Relaxed surfaces of Co7Si18 (C2/m)

Miller indices refer to the conventional cell with roughly a = 11.9 Å, b = 5.3 Å, c = 11.3 Å, beta = 108.4°. A slab's termination, or an adsorbate's site, needn't be the most stable one. Unless it was free, the lattice is the bulk crystal's, which may come from another functional.

A (001) slab (7 Co and 18 Si atoms), relaxed in RPBE with the first 14 atoms held:
25
Lattice="5.3242 0 0 -2.6621 5.9534 0 0 0 23.5986" pbc="T T F"
Si 1.394 0.624 5.822
Si 3.93 0.624 5.822
Co 0 2.379 6.332
Si -1.407 4.175 6.829
Si 1.407 4.175 6.829
Co 0 5.922 7.644
Si 1.314 1.799 8.139
Si 4.01 1.799 8.139
Co 2.662 3.586 8.824
Si -1.259 5.337 9.404
Si 1.259 5.337 9.404
Co 0 1.135 9.987
Si -1.273 3 10.578
Si 1.273 3 10.578
Si 1.445 0.547 11.701
Si 3.879 0.547 11.701
Co 2.662 2.416 12.385
Si -1.28 4.15 13.009
Si 1.28 4.15 13.009
Co 2.662 5.928 13.298
Si 1.326 1.755 14.291
Si 3.998 1.755 14.291
Co 0 3.64 14.815
Si -1.429 5.434 15.302
Si 1.429 5.434 15.302

A (001) slab with H added as an adsorbate (14 Co, 1 H and 36 Si atoms), relaxed in RPBE with the first 26 atoms held:
51
Lattice="2.6621 5.9534 0 -7.9863 5.9534 0 0 0 23.5986" pbc="T T F"
Si -6.749 5.365 5.77
Si -3.899 5.365 5.77
Si -1.425 5.365 5.77
Si 1.425 5.365 5.77
Co 0 3.577 6.277
Co -2.662 9.53 6.277
Si -1.344 1.708 6.802
Si -6.642 7.661 6.802
Si -4.006 7.661 6.802
Si -1.318 7.661 6.802
Co -2.662 5.875 7.744
Co -5.324 11.828 7.744
Si -4.043 4.103 8.08
Si -1.281 4.103 8.08
Si 1.281 4.103 8.08
Si -3.943 10.056 8.08
Co -2.662 2.377 8.753
Co -5.324 8.33 8.753
Si -6.595 6.477 9.367
Si -4.053 6.477 9.367
Si -1.271 6.477 9.367
Si 1.271 6.477 9.367
Si -1.273 3 10.521
Si 1.273 3 10.521
Si -3.935 8.953 10.521
Si -1.389 8.953 10.521
Co 0.027 1.155 11.137
Co -2.691 7.124 11.147
Si -1.306 5.334 11.651
Si 1.307 5.339 11.667
Si -4.064 5.355 11.732
Si -6.608 5.352 11.782
Co -2.674 3.596 12.254
Co -5.324 9.535 12.273
Si -1.333 1.797 12.94
Si -1.331 7.735 12.938
Si -6.665 7.755 12.968
Si -4 7.751 12.968
Co -0.008 5.906 13.382
Co -5.309 5.911 13.625
Si -3.919 4.114 14.189
Si -1.41 4.196 14.256
Si 1.397 4.171 14.295
Si -4.088 10.047 14.268
Co -0.044 2.397 14.749
Co -2.648 8.288 14.743
Si 1.265 6.538 15.235
Si -6.717 6.597 15.234
Si -3.85 6.416 15.329
Si -1.222 6.568 15.257
H -4.115 6.06 16.767

A (001) slab with H added as an adsorbate (14 Co, 1 H and 36 Si atoms), relaxed in RPBE with the first 26 atoms held:
51
Lattice="2.6621 5.9534 0 -7.9863 5.9534 0 0 0 23.5986" pbc="T T F"
Si -6.749 5.365 5.77
Si -3.899 5.365 5.77
Si -1.425 5.365 5.77
Si 1.425 5.365 5.77
Co 0 3.577 6.277
Co -2.662 9.53 6.277
Si -1.344 1.708 6.802
Si -6.642 7.661 6.802
Si -4.006 7.661 6.802
Si -1.318 7.661 6.802
Co -2.662 5.875 7.744
Co -5.324 11.828 7.744
Si -4.043 4.103 8.08
Si -1.281 4.103 8.08
Si 1.281 4.103 8.08
Si -3.943 10.056 8.08
Co -2.662 2.377 8.753
Co -5.324 8.33 8.753
Si -6.595 6.477 9.367
Si -4.053 6.477 9.367
Si -1.271 6.477 9.367
Si 1.271 6.477 9.367
Si -1.273 3 10.521
Si 1.273 3 10.521
Si -3.935 8.953 10.521
Si -1.389 8.953 10.521
Co -0.001 1.168 11.129
Co -2.653 7.13 11.143
Si -4.014 5.325 11.646
Si 1.285 5.331 11.642
Si -6.652 5.307 11.669
Si -1.312 5.335 11.705
Co -2.666 3.568 12.287
Co -5.346 9.507 12.323
Si -1.316 1.776 12.966
Si -6.671 7.709 12.957
Si -3.983 7.72 12.977
Si -1.333 7.729 12.976
Co -5.323 5.877 13.36
Co 0.017 5.87 13.451
Si -1.391 4.131 14.246
Si 1.421 4.202 14.226
Si -3.93 4.142 14.298
Si -4.024 10.098 14.272
Co 0.053 2.347 14.811
Co -2.664 8.275 14.784
Si -6.568 6.45 15.266
Si -4.086 6.499 15.261
Si -1.263 6.53 15.281
Si 1.284 6.585 15.267
H 1.096 3.339 15.623

A (001) slab with H added as an adsorbate (14 Co, 1 H and 36 Si atoms), relaxed in RPBE with the first 28 atoms held:
51
Lattice="2.6621 5.9534 0 -7.9863 5.9534 0 0 0 23.5986" pbc="T T F"
Si -6.593 6.577 5.822
Si -4.056 6.577 5.822
Si -1.268 6.577 5.822
Si 1.268 6.577 5.822
Co 0 2.379 6.332
Co -2.662 8.333 6.332
Si -3.918 4.175 6.829
Si -1.407 4.175 6.829
Si 1.407 4.175 6.829
Si -4.069 10.128 6.829
Co -5.324 5.922 7.644
Co 0 5.922 7.644
Si -1.314 1.799 8.139
Si -6.672 7.752 8.139
Si -3.976 7.752 8.139
Si -1.348 7.752 8.139
Co -2.662 3.586 8.824
Co -5.324 9.54 8.824
Si -6.583 5.337 9.404
Si -4.065 5.337 9.404
Si -1.259 5.337 9.404
Si 1.259 5.337 9.404
Co 0 1.135 9.987
Co -2.662 7.088 9.987
Si -1.273 3 10.578
Si 1.273 3 10.578
Si -3.935 8.953 10.578
Si -1.389 8.953 10.578
Si -4.166 6.474 11.676
Si -1.16 6.457 11.653
Si -6.626 6.522 11.779
Si 1.3 6.491 11.759
Co -2.664 2.385 12.343
Co -5.32 8.374 12.362
Si -1.3 4.173 12.923
Si 1.293 4.165 12.938
Si -4.008 4.154 12.957
Si -3.929 10.109 12.972
Co -2.656 5.975 13.252
Co -5.319 11.89 13.535
Si -1.335 1.811 14.194
Si -3.989 7.729 14.29
Si -1.282 7.699 14.302
Si -6.6 7.795 14.324
Co -0.022 3.663 14.725
Co -2.594 9.564 14.76
Si -3.878 5.43 15.247
Si -1.439 5.411 15.246
Si -6.571 5.396 15.25
Si 1.228 5.515 15.325
H 1.528 5.894 16.755

A (001) slab with S added as an adsorbate (14 Co, 1 S and 36 Si atoms), relaxed in RPBE with the first 26 atoms held:
51
Lattice="2.6621 5.9534 0 -7.9863 5.9534 0 0 0 23.5986" pbc="T T F"
Si -6.749 5.365 5.77
Si -3.899 5.365 5.77
Si -1.425 5.365 5.77
Si 1.425 5.365 5.77
Co 0 3.577 6.277
Co -2.662 9.53 6.277
Si -1.344 1.708 6.802
Si -6.642 7.661 6.802
Si -4.006 7.661 6.802
Si -1.318 7.661 6.802
Co -2.662 5.875 7.744
Co -5.324 11.828 7.744
Si -4.043 4.103 8.08
Si -1.281 4.103 8.08
Si 1.281 4.103 8.08
Si -3.943 10.056 8.08
Co -2.662 2.377 8.753
Co -5.324 8.33 8.753
Si -6.595 6.477 9.367
Si -4.053 6.477 9.367
Si -1.271 6.477 9.367
Si 1.271 6.477 9.367
Si -1.273 3 10.521
Si 1.273 3 10.521
Si -3.935 8.953 10.521
Si -1.389 8.953 10.521
Co 0.006 1.17 11.142
Co -2.667 7.121 11.141
Si -6.618 5.348 11.712
Si -4.045 5.345 11.698
Si -1.305 5.332 11.69
Si 1.294 5.34 11.672
Co -2.676 3.582 12.265
Co -5.319 9.546 12.269
Si -3.992 7.759 12.95
Si -1.344 1.775 12.958
Si -1.324 7.714 12.957
Si -6.662 7.773 12.954
Co 0.008 5.874 13.445
Co -5.328 5.932 13.511
Si -3.938 4.125 14.209
Si 1.406 4.125 14.291
Si -1.419 4.151 14.251
Si -4.061 10.058 14.254
Co -0.039 2.347 14.749
Co -2.633 8.274 14.751
Si -6.698 6.481 15.237
Si -3.998 6.505 15.246
Si -1.269 6.525 15.293
Si 1.27 6.539 15.291
S -5.352 6.53 16.965

A (001) slab with S added as an adsorbate (14 Co, 1 S and 36 Si atoms), relaxed in RPBE with the first 28 atoms held:
51
Lattice="2.6621 5.9534 0 -7.9863 5.9534 0 0 0 23.5986" pbc="T T F"
Si -6.593 6.577 5.822
Si -4.056 6.577 5.822
Si -1.268 6.577 5.822
Si 1.268 6.577 5.822
Co 0 2.379 6.332
Co -2.662 8.333 6.332
Si -3.918 4.175 6.829
Si -1.407 4.175 6.829
Si 1.407 4.175 6.829
Si -4.069 10.128 6.829
Co -5.324 5.922 7.644
Co 0 5.922 7.644
Si -1.314 1.799 8.139
Si -6.672 7.752 8.139
Si -3.976 7.752 8.139
Si -1.348 7.752 8.139
Co -2.662 3.586 8.824
Co -5.324 9.54 8.824
Si -6.583 5.337 9.404
Si -4.065 5.337 9.404
Si -1.259 5.337 9.404
Si 1.259 5.337 9.404
Co 0 1.135 9.987
Co -2.662 7.088 9.987
Si -1.273 3 10.578
Si 1.273 3 10.578
Si -3.935 8.953 10.578
Si -1.389 8.953 10.578
Si -6.531 6.486 11.688
Si -4.046 6.501 11.75
Si 1.2 6.477 11.685
Si -1.269 6.508 11.755
Co -2.655 2.407 12.363
Co -5.329 8.353 12.352
Si -3.964 10.133 12.941
Si -4.042 4.148 12.96
Si -1.275 4.134 12.987
Si 1.309 4.173 12.969
Co -0.004 0.022 13.321
Co -2.65 5.906 13.476
Si -4.02 7.744 14.239
Si -1.329 1.802 14.31
Si -6.626 7.717 14.292
Si -1.316 7.78 14.267
Co -2.72 9.605 14.749
Co 0.067 3.641 14.777
Si -6.744 5.434 15.303
Si -4.013 5.434 15.267
Si 1.421 5.446 15.31
Si -1.286 5.455 15.271
S -2.651 5.355 16.979

A (11-3) slab (21 Co and 54 Si atoms), relaxed in RPBE:
75
Lattice="6.5215 0 0 3.2858 16.9615 0 0 0 21.8649" pbc="T T F"
Si 5.429 1.879 7.08
Si 2.097 3.787 7.122
Si 5.405 5.67 7.116
Si 5.469 9.372 7.15
Si 8.618 11.267 7.108
Si 5.39 13.264 7.135
Si 8.723 15.151 7.092
Si 2.228 0.012 7.154
Si 2.174 7.583 7.159
Co 0.03 0.036 7.825
Co 3.274 1.945 7.803
Co 3.237 5.647 7.825
Co 3.276 9.492 7.813
Co 6.451 11.353 7.791
Co 6.52 7.477 7.903
Co 6.591 15.071 7.866
Si 1.081 1.964 8.565
Si 4.436 3.789 8.567
Si 7.577 5.564 8.609
Si 7.591 9.446 8.606
Si 4.303 11.387 8.616
Si 7.703 13.174 8.563
Si 4.355 15.045 8.559
Si 4.36 0.042 8.651
Si 4.321 7.544 8.655
Si 6.468 0.012 10.136
Si 3.289 1.854 10.106
Si 6.521 3.767 10.094
Si 3.262 5.679 10.13
Si 3.296 9.344 10.115
Si 6.528 11.314 10.126
Si 3.295 13.16 10.087
Si 6.502 7.55 10.189
Si 6.54 15.119 10.157
Co 1.096 1.871 10.903
Co 4.348 3.764 10.932
Co 7.646 13.249 10.909
Co 4.322 15.071 10.897
Co 7.6 5.656 10.962
Co 7.66 9.417 10.968
Co 4.336 11.239 10.955
Si 5.434 1.848 11.735
Si 2.228 7.515 11.729
Si 5.442 9.369 11.707
Si 5.454 13.174 11.739
Si 5.48 16.939 11.676
Si 2.176 3.76 11.771
Si 5.408 5.673 11.759
Si 8.688 11.328 11.778
Si 8.687 15.144 11.75
Si 4.336 7.486 13.214
Si 7.679 13.101 13.249
Si 7.662 16.944 13.21
Si 1.119 1.963 13.255
Si 4.26 3.738 13.297
Si 1.094 5.563 13.3
Si 7.627 9.444 13.306
Si 4.279 11.315 13.302
Si 4.391 15.043 13.259
Co 2.176 0.05 13.962
Co 5.459 1.88 14.04
Co 2.144 7.491 14.04
Co 5.391 9.418 13.999
Co 5.422 5.582 14.062
Co 5.531 13.136 14.074
Co 8.706 14.997 14.051
Si 3.291 1.857 14.749
Si 6.599 3.74 14.743
Si 6.468 7.515 14.711
Si 6.592 11.224 14.73
Si 6.513 15.117 14.715
Si 3.287 16.906 14.706
Si 3.267 5.648 14.785
Si 3.259 9.338 14.773
Si 3.364 13.222 14.757

A (11-3) slab with H added as an adsorbate (21 Co, 1 H and 54 Si atoms), relaxed in RPBE with the first 41 atoms held:
76
Lattice="6.5215 0 0 -3.2357 16.9615 0 0 0 21.8649" pbc="T T F"
Si 5.429 1.879 5.83
Si 2.202 15.151 5.842
Si 2.228 0.012 5.904
Si 2.097 3.787 5.872
Si 5.405 5.67 5.866
Si 2.174 7.583 5.909
Si -1.053 9.372 5.9
Si 2.096 11.267 5.858
Si -1.132 13.264 5.885
Co -0.07 11.353 6.541
Co 0.03 0.036 6.575
Co 3.274 1.945 6.553
Co 3.237 5.647 6.575
Co 3.276 9.492 6.563
Co 0.07 15.071 6.616
Co -0.001 7.477 6.653
Si 1.081 1.964 7.315
Si 4.436 3.789 7.317
Si 1.182 13.174 7.313
Si -2.166 15.045 7.309
Si 4.36 0.042 7.401
Si 1.055 5.564 7.359
Si 4.321 7.544 7.405
Si 1.07 9.446 7.356
Si 4.303 11.387 7.366
Si -0.001 3.767 8.844
Si 3.295 13.16 8.837
Si 6.468 0.012 8.886
Si 3.289 1.854 8.856
Si 3.262 5.679 8.88
Si -0.019 7.55 8.939
Si 3.296 9.344 8.865
Si 0.007 11.314 8.876
Si 0.019 15.119 8.907
Co -2.199 15.071 9.647
Co 1.096 1.871 9.653
Co 4.348 3.764 9.682
Co 1.079 5.656 9.712
Co 1.138 9.417 9.718
Co 4.336 11.239 9.705
Co 1.125 13.249 9.659
Si 2.242 7.511 10.432
Si -1.087 9.352 10.399
Si -1.027 16.941 10.407
Si 5.428 1.837 10.476
Si 2.177 3.756 10.499
Si 5.418 5.667 10.512
Si 2.165 11.326 10.469
Si -1.069 13.179 10.475
Si 2.16 15.152 10.481
Si 1.138 16.941 11.947
Si 1.123 1.951 12.003
Si 4.278 3.732 12.044
Si 1.116 5.55 12.045
Si 4.373 7.442 11.992
Si 1.135 9.445 12.045
Si 1.154 13.092 11.999
Si -2.135 15.053 11.992
Si 4.253 11.3 12.051
Co 2.176 0.04 12.701
Co 2.186 7.48 12.724
Co -1.119 9.382 12.677
Co 5.458 1.871 12.787
Co 5.457 5.55 12.83
Co -1.006 13.132 12.817
Co 2.175 14.993 12.793
Si -0.009 7.506 13.43
Si 3.237 9.402 13.447
Si 0.001 11.205 13.399
Si 3.287 16.901 13.45
Si 3.289 1.839 13.492
Si 0.109 3.714 13.506
Si 3.283 5.65 13.53
Si 3.373 13.245 13.472
Si -0.014 15.114 13.453
H 2.897 10.035 14.775

A (11-3) slab with H added as an adsorbate (21 Co, 1 H and 54 Si atoms), relaxed in RPBE with the first 41 atoms held:
76
Lattice="6.5215 0 0 -3.2357 16.9615 0 0 0 21.8649" pbc="T T F"
Si 5.429 1.879 5.83
Si 2.202 15.151 5.842
Si 2.228 0.012 5.904
Si 2.097 3.787 5.872
Si 5.405 5.67 5.866
Si 2.174 7.583 5.909
Si -1.053 9.372 5.9
Si 2.096 11.267 5.858
Si -1.132 13.264 5.885
Co -0.07 11.353 6.541
Co 0.03 0.036 6.575
Co 3.274 1.945 6.553
Co 3.237 5.647 6.575
Co 3.276 9.492 6.563
Co 0.07 15.071 6.616
Co -0.001 7.477 6.653
Si 1.081 1.964 7.315
Si 4.436 3.789 7.317
Si 1.182 13.174 7.313
Si -2.166 15.045 7.309
Si 4.36 0.042 7.401
Si 1.055 5.564 7.359
Si 4.321 7.544 7.405
Si 1.07 9.446 7.356
Si 4.303 11.387 7.366
Si -0.001 3.767 8.844
Si 3.295 13.16 8.837
Si 6.468 0.012 8.886
Si 3.289 1.854 8.856
Si 3.262 5.679 8.88
Si -0.019 7.55 8.939
Si 3.296 9.344 8.865
Si 0.007 11.314 8.876
Si 0.019 15.119 8.907
Co -2.199 15.071 9.647
Co 1.096 1.871 9.653
Co 4.348 3.764 9.682
Co 1.079 5.656 9.712
Co 1.138 9.417 9.718
Co 4.336 11.239 9.705
Co 1.125 13.249 9.659
Si -1.036 16.938 10.413
Si 5.436 1.85 10.472
Si 2.177 3.76 10.505
Si 5.408 5.682 10.502
Si 2.245 7.514 10.46
Si -1.076 9.362 10.454
Si 2.168 11.33 10.52
Si -1.078 13.173 10.486
Si 2.166 15.141 10.485
Si 4.389 0.002 11.904
Si 1.134 1.949 12.004
Si 4.281 3.74 12.044
Si 1.113 5.567 12.048
Si 4.36 7.493 11.968
Si 1.121 9.434 12.041
Si 4.304 11.308 12.043
Si 1.115 13.108 11.985
Si -2.14 15.037 11.999
Co 2.188 0.025 12.71
Co 5.469 1.879 12.788
Co 5.442 5.58 12.812
Co 2.168 7.496 12.776
Co -1.104 9.431 12.759
Co 2.18 14.991 12.799
Co -1.029 13.138 12.907
Si 3.258 13.132 13.433
Si 3.288 16.903 13.434
Si 3.299 1.838 13.489
Si 0.094 3.736 13.491
Si 3.285 5.662 13.53
Si -0.029 7.518 13.459
Si 3.272 9.345 13.511
Si 0.16 11.222 13.458
Si 0.022 15.14 13.461
H -0.697 13.869 14.326

A (11-3) slab with S added as an adsorbate (21 Co, 1 S and 54 Si atoms), relaxed in RPBE with the first 41 atoms held:
76
Lattice="6.5215 0 0 -3.2357 16.9615 0 0 0 21.8649" pbc="T T F"
Si 5.429 1.879 5.83
Si 2.202 15.151 5.842
Si 2.228 0.012 5.904
Si 2.097 3.787 5.872
Si 5.405 5.67 5.866
Si 2.174 7.583 5.909
Si -1.053 9.372 5.9
Si 2.096 11.267 5.858
Si -1.132 13.264 5.885
Co -0.07 11.353 6.541
Co 0.03 0.036 6.575
Co 3.274 1.945 6.553
Co 3.237 5.647 6.575
Co 3.276 9.492 6.563
Co 0.07 15.071 6.616
Co -0.001 7.477 6.653
Si 1.081 1.964 7.315
Si 4.436 3.789 7.317
Si 1.182 13.174 7.313
Si -2.166 15.045 7.309
Si 4.36 0.042 7.401
Si 1.055 5.564 7.359
Si 4.321 7.544 7.405
Si 1.07 9.446 7.356
Si 4.303 11.387 7.366
Si -0.001 3.767 8.844
Si 3.295 13.16 8.837
Si 6.468 0.012 8.886
Si 3.289 1.854 8.856
Si 3.262 5.679 8.88
Si -0.019 7.55 8.939
Si 3.296 9.344 8.865
Si 0.007 11.314 8.876
Si 0.019 15.119 8.907
Co -2.199 15.071 9.647
Co 1.096 1.871 9.653
Co 4.348 3.764 9.682
Co 1.079 5.656 9.712
Co 1.138 9.417 9.718
Co 4.336 11.239 9.705
Co 1.125 13.249 9.659
Si -1.081 9.355 10.446
Si -1.022 16.938 10.419
Si 5.417 1.826 10.475
Si 2.156 3.761 10.529
Si 5.395 5.694 10.502
Si 2.244 7.512 10.47
Si 2.17 11.325 10.511
Si -1.064 13.175 10.485
Si 2.165 15.153 10.491
Si 1.164 16.939 11.938
Si 1.081 1.915 11.965
Si 4.259 3.738 11.98
Si 1.065 5.591 12.007
Si 4.367 7.486 11.955
Si 1.18 13.114 12.001
Si -2.106 15.068 12.007
Si 1.137 9.413 12.058
Si 4.302 11.303 12.052
Co 2.208 0.082 12.724
Co -1.093 9.399 12.746
Co 5.436 1.912 12.817
Co 5.414 5.544 12.844
Co 2.18 7.437 12.801
Co -0.975 13.139 12.822
Co 2.212 15.016 12.805
Si 3.23 1.967 13.49
Si 0.15 3.73 13.497
Si 3.222 5.525 13.522
Si -0.029 7.475 13.481
Si 3.287 9.305 13.511
Si 0.081 11.221 13.456
Si 3.391 13.246 13.501
Si 0.008 15.13 13.467
Si -3.214 16.942 13.47
S 2.167 3.724 14.697

A (310) slab (21 Co and 54 Si atoms), relaxed in RPBE:
75
Lattice="9.9611 0 0 -2.1194 11.1031 0 0 0 21.8924" pbc="T T F"
Si 4.095 0.975 7.119
Si 0.74 2.046 7.143
Si 7.145 3.298 7.138
Si 3.48 4.378 7.137
Si 6.439 6.925 7.125
Si 2.731 8.207 7.077
Si 5.729 10.798 7.114
Si -0.024 5.77 7.19
Si -0.678 9.481 7.195
Co 6.305 1.234 7.775
Co 5.625 4.91 7.799
Co 2.153 6.162 7.827
Co 1.477 9.92 7.826
Co 9.956 0.022 7.919
Co -0.667 3.676 7.886
Co 8.507 7.44 7.866
Si 2.158 0.48 8.623
Si 4.924 2.876 8.636
Si 1.493 4.06 8.61
Si 7.8 5.337 8.599
Si 4.286 6.632 8.576
Si 7.028 9.052 8.577
Si 3.622 10.246 8.585
Si 8.479 1.649 8.689
Si 0.721 7.832 8.671
Si 6.467 1.24 10.109
Si 5.683 4.949 10.13
Si 2.089 6.185 10.142
Si 4.978 8.647 10.061
Si 1.432 9.838 10.136
Si 9.942 0.046 10.212
Si 2.886 2.475 10.163
Si 9.226 3.671 10.18
Si -1.369 7.424 10.153
Co 1.418 4.093 10.945
Co 7.848 5.38 10.948
Co 4.214 6.62 10.92
Co 7.109 9.062 10.924
Co 3.573 10.288 10.946
Co 2.157 0.411 10.969
Co 5.052 2.854 10.973
Si 0.674 2.049 11.74
Si 0.039 5.802 11.712
Si 6.38 6.998 11.729
Si -0.676 9.428 11.68
Si 4.288 0.827 11.831
Si 7.176 3.288 11.751
Si 3.583 4.524 11.763
Si 2.799 8.233 11.783
Si 5.714 10.738 11.757
Si 8.544 1.641 13.222
Si 0.786 7.824 13.203
Si 2.238 0.421 13.315
Si 4.98 2.841 13.317
Si 1.465 4.137 13.294
Si 7.773 5.414 13.283
Si 4.342 6.598 13.256
Si 7.108 8.993 13.269
Si 3.525 10.33 13.307
Co 0.758 2.033 14.027
Co -0.029 5.798 14.007
Co -0.69 9.451 13.973
Co 7.113 3.311 14.066
Co 3.64 4.564 14.094
Co 2.961 8.24 14.117
Co 5.669 10.656 14.067
Si -0.672 3.703 14.702
Si 8.525 7.428 14.75
Si 7.824 11.096 14.697
Si 6.534 1.266 14.815
Si 2.826 2.549 14.767
Si 5.786 5.095 14.755
Si 2.12 6.176 14.754
Si 5.17 8.498 14.773
Si 1.417 9.779 14.779

A (310) slab with H added as an adsorbate (21 Co, 1 H and 54 Si atoms), relaxed in RPBE with the first 41 atoms held:
76
Lattice="9.9611 0 0 -2.1194 11.1031 0 0 0 21.8924" pbc="T T F"
Si 2.731 8.207 5.827
Si 4.095 0.975 5.869
Si 0.74 2.046 5.893
Si 7.145 3.298 5.888
Si 3.48 4.378 5.887
Si -0.024 5.77 5.94
Si 6.439 6.925 5.875
Si -0.678 9.481 5.945
Si 5.729 10.798 5.864
Co 6.305 1.234 6.525
Co 5.625 4.91 6.549
Co -0.667 3.676 6.636
Co 2.153 6.162 6.577
Co 8.507 7.44 6.616
Co 1.477 9.92 6.576
Co 9.956 0.022 6.669
Si 7.8 5.337 7.349
Si 4.286 6.632 7.326
Si 7.028 9.052 7.327
Si 3.622 10.246 7.335
Si 2.158 0.48 7.373
Si 8.479 1.649 7.439
Si 4.924 2.876 7.386
Si 1.493 4.06 7.36
Si 0.721 7.832 7.421
Si 4.978 8.647 8.811
Si 6.467 1.24 8.859
Si 2.886 2.475 8.913
Si 9.226 3.671 8.93
Si 5.683 4.949 8.88
Si 2.089 6.185 8.892
Si -1.369 7.424 8.903
Si 1.432 9.838 8.886
Si 9.942 0.046 8.962
Co 2.157 0.411 9.719
Co 5.052 2.854 9.723
Co 1.418 4.093 9.695
Co 7.848 5.38 9.698
Co 4.214 6.62 9.67
Co 7.109 9.062 9.674
Co 3.573 10.288 9.696
Si 0.05 5.822 10.419
Si 6.379 6.999 10.446
Si -0.67 9.427 10.412
Si 0.68 2.048 10.499
Si 7.178 3.276 10.484
Si 3.584 4.524 10.516
Si 2.806 8.238 10.52
Si 5.715 10.75 10.487
Si 4.286 0.827 10.564
Si 0.801 7.832 11.946
Si 8.574 1.653 11.978
Si 1.469 4.132 12.032
Si 4.358 6.594 12.008
Si 7.114 8.985 12.04
Si 2.251 0.42 12.056
Si 4.972 2.821 12.068
Si 7.751 5.432 12.052
Si 3.521 10.331 12.06
Co -0.029 5.805 12.695
Co -0.663 9.449 12.693
Co 0.791 2.037 12.792
Co 7.141 3.295 12.789
Co 5.693 10.702 12.786
Co 3.622 4.57 12.853
Co 2.944 8.212 12.854
Si -0.652 3.713 13.44
Si -2.106 11.093 13.434
Si 2.857 2.533 13.53
Si 5.751 4.94 13.466
Si 2.087 6.166 13.491
Si 8.505 7.423 13.476
Si 5.044 8.669 13.478
Si 1.44 9.806 13.533
Si 6.465 1.26 13.554
H 7.786 7.306 14.803

A (310) slab with H added as an adsorbate (21 Co, 1 H and 54 Si atoms), relaxed in RPBE with the first 41 atoms held:
76
Lattice="9.9611 0 0 -2.1194 11.1031 0 0 0 21.8924" pbc="T T F"
Si 2.731 8.207 5.827
Si 4.095 0.975 5.869
Si 0.74 2.046 5.893
Si 7.145 3.298 5.888
Si 3.48 4.378 5.887
Si -0.024 5.77 5.94
Si 6.439 6.925 5.875
Si -0.678 9.481 5.945
Si 5.729 10.798 5.864
Co 6.305 1.234 6.525
Co 5.625 4.91 6.549
Co -0.667 3.676 6.636
Co 2.153 6.162 6.577
Co 8.507 7.44 6.616
Co 1.477 9.92 6.576
Co 9.956 0.022 6.669
Si 7.8 5.337 7.349
Si 4.286 6.632 7.326
Si 7.028 9.052 7.327
Si 3.622 10.246 7.335
Si 2.158 0.48 7.373
Si 8.479 1.649 7.439
Si 4.924 2.876 7.386
Si 1.493 4.06 7.36
Si 0.721 7.832 7.421
Si 4.978 8.647 8.811
Si 6.467 1.24 8.859
Si 2.886 2.475 8.913
Si 9.226 3.671 8.93
Si 5.683 4.949 8.88
Si 2.089 6.185 8.892
Si -1.369 7.424 8.903
Si 1.432 9.838 8.886
Si 9.942 0.046 8.962
Co 2.157 0.411 9.719
Co 5.052 2.854 9.723
Co 1.418 4.093 9.695
Co 7.848 5.38 9.698
Co 4.214 6.62 9.67
Co 7.109 9.062 9.674
Co 3.573 10.288 9.696
Si 6.4 6.997 10.432
Si -0.663 9.411 10.412
Si 0.67 2.042 10.494
Si 7.183 3.266 10.462
Si 3.586 4.515 10.509
Si 0.037 5.801 10.491
Si 5.705 10.754 10.509
Si 4.274 0.828 10.559
Si 2.869 8.245 10.566
Si 0.914 7.812 11.894
Si 7.129 9.069 11.932
Si 8.545 1.558 12.001
Si 7.819 5.373 12.022
Si 4.42 6.578 12.003
Si 3.481 10.387 12.039
Si 2.209 0.312 12.084
Si 4.98 2.786 12.078
Si 1.454 4.134 12.061
Co -0.671 9.263 12.713
Co 0.763 1.986 12.783
Co 7.151 3.276 12.757
Co 3.616 4.554 12.841
Co -0.024 5.887 12.869
Co 3.148 8.268 12.946
Co 5.627 10.564 12.855
Si -0.673 3.688 13.413
Si 2.856 2.498 13.495
Si 5.773 4.947 13.478
Si 2.229 6.237 13.526
Si 7.958 7.383 13.482
Si 1.439 9.737 13.522
Si 7.837 10.997 13.471
Si 6.515 1.253 13.57
Si 5.461 8.309 13.561
H 0.756 6.065 14.316

A (310) slab with S added as an adsorbate (21 Co, 1 S and 54 Si atoms), relaxed in RPBE with the first 41 atoms held:
76
Lattice="9.9611 0 0 -2.1194 11.1031 0 0 0 21.8924" pbc="T T F"
Si 2.731 8.207 5.827
Si 4.095 0.975 5.869
Si 0.74 2.046 5.893
Si 7.145 3.298 5.888
Si 3.48 4.378 5.887
Si -0.024 5.77 5.94
Si 6.439 6.925 5.875
Si -0.678 9.481 5.945
Si 5.729 10.798 5.864
Co 6.305 1.234 6.525
Co 5.625 4.91 6.549
Co -0.667 3.676 6.636
Co 2.153 6.162 6.577
Co 8.507 7.44 6.616
Co 1.477 9.92 6.576
Co 9.956 0.022 6.669
Si 7.8 5.337 7.349
Si 4.286 6.632 7.326
Si 7.028 9.052 7.327
Si 3.622 10.246 7.335
Si 2.158 0.48 7.373
Si 8.479 1.649 7.439
Si 4.924 2.876 7.386
Si 1.493 4.06 7.36
Si 0.721 7.832 7.421
Si 4.978 8.647 8.811
Si 6.467 1.24 8.859
Si 2.886 2.475 8.913
Si 9.226 3.671 8.93
Si 5.683 4.949 8.88
Si 2.089 6.185 8.892
Si -1.369 7.424 8.903
Si 1.432 9.838 8.886
Si 9.942 0.046 8.962
Co 2.157 0.411 9.719
Co 5.052 2.854 9.723
Co 1.418 4.093 9.695
Co 7.848 5.38 9.698
Co 4.214 6.62 9.67
Co 7.109 9.062 9.674
Co 3.573 10.288 9.696
Si -0.674 9.422 10.436
Si 0.681 2.053 10.5
Si 7.173 3.282 10.506
Si 3.586 4.516 10.521
Si 0.043 5.804 10.466
Si 6.387 6.998 10.483
Si 2.809 8.242 10.53
Si 5.715 10.747 10.517
Si 4.277 0.827 10.568
Si 0.821 7.825 11.916
Si 8.531 1.636 11.979
Si 1.464 4.141 12.048
Si 7.805 5.39 11.995
Si 4.324 6.588 11.984
Si 7.11 9.004 11.984
Si 2.221 0.393 12.075
Si 4.965 2.78 12.065
Si 3.486 10.375 12.065
Co -0.702 9.41 12.741
Co 0.743 2.024 12.788
Co 7.097 3.33 12.836
Co -0.02 5.812 12.77
Co 3.66 4.554 12.866
Co 2.989 8.243 12.88
Co 5.663 10.628 12.85
Si 2.802 2.567 13.523
Si -0.677 3.718 13.473
Si 5.802 5.141 13.475
Si 2.135 6.181 13.524
Si 8.436 7.387 13.477
Si 5.162 8.489 13.508
Si 1.404 9.733 13.545
Si 7.82 11.069 13.469
Si 6.547 1.267 13.579
S 6.461 7.002 14.751
